Relaxed surfaces of Sr2ZrSiO6 (Fm-3m)

Miller indices refer to the conventional cell with roughly a = 7.8 Å. A slab's termination, or an adsorbate's site, needn't be the most stable one. Unless it was free, the lattice is the bulk crystal's, which may come from another functional.

A (311) slab (60 O, 10 Si, 20 Sr and 10 Zr atoms), relaxed in r2SCAN with the first 38 atoms held:
100
Lattice="9.511 0 0 3.1703 10.5148 0 0 0 27.1072" pbc="T T F"
Sr 4.755 1.434 11.798
O 9.399 1.367 11.756
O 10.248 4.18 11.756
O 10.985 6.624 11.756
Sr 6.341 6.691 11.798
O 11.833 9.438 11.756
O 5.492 4.079 11.921
O 7.077 9.337 11.921
Zr 1.585 2.39 12.383
Zr 3.17 7.647 12.383
O 7.189 0.7 12.845
O 8.774 5.957 12.845
O 2.434 0.599 13.009
Sr 7.926 3.346 12.968
O 3.282 3.413 13.009
O 4.019 5.856 13.009
Sr 9.511 8.603 12.968
O 4.867 8.67 13.009
Si 4.755 4.302 13.554
Si 6.341 9.559 13.554
Sr 0 0 14.139
O 5.492 2.747 14.098
O 6.229 5.19 14.098
Sr 1.585 5.257 14.139
O 7.077 8.004 14.098
O 7.814 10.447 14.098
O 10.248 2.646 14.263
O 11.833 7.903 14.263
Zr 6.341 0.956 14.724
Zr 7.926 6.213 14.724
O 4.019 4.524 15.186
O 5.604 9.781 15.186
Sr 3.17 1.912 15.31
Sr 4.755 7.169 15.31
O 8.037 1.979 15.351
O 8.774 4.423 15.351
O 9.623 7.237 15.351
O 10.359 9.68 15.351
O 8.56 0.283 6.671
Zr 0.533 0.098 7.768
O 2.02 1.646 7.985
Sr 6.757 0.874 8.154
O 9.053 8.65 8.247
O 7.434 3.53 8.304
Sr 8.024 6.13 8.395
O 3.472 6.443 8.394
O 4.228 8.817 8.373
Si 4.756 7.221 9.036
Si 3.225 1.77 9.082
O 4.474 2.817 9.082
O 6.337 7.927 9.229
Sr 11.185 7.886 9.237
O 3.876 0.317 9.387
O 8.958 0.412 9.414
O 5.584 5.658 9.416
Sr 9.473 3.035 9.553
O 10.173 5.504 9.574
Zr 6.319 3.835 9.904
Zr 8.031 9.007 9.86
Sr 3.105 4.905 10.343
O 2.4 2.182 10.455
O 7.178 1.993 10.635
O 4.154 7.494 10.604
O 9.72 10.119 10.564
O 7.988 4.823 10.716
O 8.735 7.279 10.71
Sr 4.806 9.953 10.782
Si 9.502 5.736 11.19
Si 7.907 0.491 11.252
Si 9.52 2.867 15.918
Si 11.115 8.112 15.855
Sr 7.875 9.165 16.325
O 0.776 1.324 16.397
O 1.523 3.78 16.392
O 5.357 1.109 16.503
O 2.333 6.61 16.472
O 2.961 8.999 16.543
O 7.111 6.422 16.653
Sr 6.406 3.698 16.765
Zr 3.192 4.768 17.203
Zr 4.65 10.111 17.247
O 8.849 3.099 17.534
Sr 9.549 5.568 17.554
O 3.927 2.945 17.691
O 10.064 8.191 17.693
O 5.635 8.286 17.72
O 3.174 0.676 17.878
Sr 7.837 0.717 17.871
O 5.037 5.786 18.026
Si 6.286 6.833 18.025
Si 4.755 1.382 18.071
O 6.039 2.16 18.713
Sr 1.487 2.473 18.713
O 8.453 10.301 18.735
O 2.076 5.073 18.803
O 3.628 10.468 18.86
Sr 2.754 7.729 18.953
O 7.491 6.957 19.123
Zr 8.978 8.505 19.339
O 10.462 8.32 20.436

A (311) slab (30 O, 5 Si, 10 Sr and 5 Zr atoms), relaxed in r2SCAN with the first 16 atoms held:
50
Lattice="5.4912 0 0 -2.7456 9.1061 0 0 0 27.2721" pbc="T T F"
Zr 0 4.967 11.921
O 2.746 1.714 12.383
Sr 0 1.656 12.507
O -1.469 6.296 12.548
O 1.469 6.296 12.548
Si 2.746 7.45 13.092
O -1.469 8.605 13.636
O 1.469 8.605 13.636
Sr 2.746 4.139 13.677
O 0 4.081 13.801
Zr 2.746 0.828 14.263
O 2.746 6.681 14.724
Sr 0 6.623 14.848
O 1.276 2.157 14.889
O 4.215 2.157 14.889
Si 0 3.311 15.433
O 0 1.18 7.835
Sr 2.746 1.067 7.962
Si 0 6.725 8.503
O -1.259 7.789 8.91
O 1.259 7.789 8.91
Sr 0 3.313 9.028
O 2.746 3.251 9.109
Zr 0 0.032 9.459
O 0 5.809 9.987
O 1.477 1.313 10.227
O 4.014 1.313 10.227
Sr 2.746 5.759 10.167
Si 2.746 2.503 10.713
O 1.463 3.652 11.292
O 4.028 3.652 11.292
O 2.746 8.206 11.444
Sr 0 8.345 11.368
O -1.259 4.402 16.02
O 1.259 4.402 16.02
Sr 2.746 8.997 15.952
O 0 9.03 16.09
Zr 2.746 5.763 16.793
O 0 2.384 17.183
Sr 2.746 2.527 17.192
O -1.207 7.084 17.306
O 1.207 7.084 17.306
Si 0 8.294 17.597
O 1.542 0.193 18.345
O 3.949 0.193 18.345
O 2.746 4.681 18.372
Sr 0 4.781 18.503
Zr 0 1.326 18.883
O -0.755 2.895 19.987
O 0.755 2.895 19.987

A (100) slab (18 O, 3 Si, 6 Sr and 3 Zr atoms), relaxed in r2SCAN with the first 10 atoms held:
30
Lattice="5.4912 0 0 0 5.4912 0 0 0 25.2439" pbc="T T F"
Si 0 0 11.583
O 1.276 1.276 11.583
O 4.215 1.276 11.583
Zr 2.746 2.746 11.583
O 1.276 4.215 11.583
O 4.215 4.215 11.583
O 0 0 13.388
Sr 2.746 0 13.524
Sr 0 2.746 13.524
O 2.746 2.746 13.661
Zr 0 0 7.68
O 1.49 1.49 7.686
O 4.002 1.49 7.686
O 1.49 4.002 7.686
O 4.002 4.002 7.686
Si 2.746 2.746 7.869
Sr 2.746 0 9.533
Sr 0 2.746 9.533
O 2.746 2.746 9.552
O 0 0 9.685
Zr 0 0 15.486
O 1.468 1.468 15.477
O 4.023 1.468 15.477
Si 2.746 2.746 15.527
O 1.468 4.023 15.477
O 4.023 4.023 15.477
Sr 2.746 0 17.284
Sr 0 2.746 17.284
O 2.746 2.746 17.307
O 0 0 17.544

A (210) slab (36 O, 6 Si, 12 Sr and 6 Zr atoms), relaxed in r2SCAN:
60
Lattice="7.7657 0 0 -3.8828 8.6823 0 0 0 25.9411" pbc="T T F"
O -0.279 5.347 7.814
Sr 1.913 0.989 7.915
O -2.69 7.267 7.884
O 0.158 2.452 8.539
O 2.292 6.785 8.461
Zr 0.255 6.896 8.694
O 3.649 2.617 8.78
Sr 5.78 3.97 8.889
Si 3.867 7.06 8.912
O 3.686 0.112 9.416
Sr 1.875 4.182 9.432
O 4.15 5.797 9.938
O 3.84 8.392 9.857
Si 3.808 1.747 10.28
O 5.584 1.716 10.34
Zr -0.125 1.761 10.364
O 2.002 1.671 10.494
O 0.036 6.215 10.528
O -0.053 3.692 11.115
O 3.836 3.277 11.261
Sr -1.878 7.87 11.348
Sr 1.871 7.923 11.439
O 3.877 0.808 12.004
O 1.841 5.246 11.953
Zr 3.939 5.154 12.004
Si 0.015 5.19 12.075
O -1.77 5.263 12.133
O -0.117 0.94 12.366
Sr 1.958 2.572 12.948
O 3.836 7.102 12.885
Sr 5.808 2.638 12.993
O 0.047 6.79 13.056
O 0.117 4.269 13.575
O -2.113 8.628 13.808
Si 7.751 0.02 13.866
Zr 3.827 0.055 13.937
O 3.889 4.402 13.937
O 2.042 8.645 13.988
Sr 2.012 5.969 14.502
Sr -2.004 6.022 14.593
O 3.93 1.932 14.68
O 0.053 1.517 14.826
O 5.763 3.538 15.447
O 3.847 7.677 15.413
Zr 0.125 3.448 15.577
O 2.182 3.493 15.601
Si 3.958 3.462 15.661
O -0.268 8.095 16.003
O 0.043 5.5 16.084
Sr 5.891 1.027 16.509
O 4.079 5.098 16.525
Si 0.015 6.832 17.03
Sr 1.986 1.239 17.052
O 4.116 2.592 17.161
Zr 3.628 6.996 17.247
O -0.158 2.757 17.402
O 1.591 7.106 17.48
Sr 5.853 4.22 18.026
O -1.193 6.625 18.057
O -3.603 8.545 18.127

A (110) slab (24 O, 4 Si, 8 Sr and 4 Zr atoms), relaxed in r2SCAN:
40
Lattice="5.4912 0 0 0 7.7657 0 0 0 26.5757" pbc="T T F"
O 1.556 0.082 7.805
O 4.125 0.094 7.752
Sr 2.838 1.972 8.166
O 0.139 2.522 8.664
Zr 0.075 0.22 8.947
O 0.077 5.447 8.936
Sr 2.83 6.209 9.016
Si 5.379 3.927 9.483
O 3.796 3.817 9.984
O 4.074 0.061 10.619
O 1.448 0.038 10.726
O 0.911 3.827 10.755
Si 2.807 0.021 11.85
O 2.779 5.948 11.823
Zr 2.725 3.87 11.87
Sr 0.036 1.811 12.024
O 2.773 1.81 12.017
Sr 0.064 5.971 11.972
O 4.268 3.925 13.234
O 4.099 7.708 13.163
O 1.353 3.928 13.422
O 1.522 7.712 13.352
O 0.027 2.061 14.568
Sr 2.782 2.06 14.562
Sr 2.81 5.665 14.613
Zr 5.47 0.001 14.715
Si 0.061 3.85 14.735
O 0.033 5.689 14.762
O 3.656 0.043 15.83
O 4.193 3.834 15.859
O 1.328 3.81 15.966
O 1.051 0.054 16.601
Si 2.634 7.71 17.101
Zr 2.821 3.653 17.639
Sr 0.085 5.429 17.57
O 2.823 6.19 17.649
O 2.884 1.349 17.92
Sr 0.094 1.9 18.415
O 1.38 3.778 18.834
O 4.302 3.789 18.78
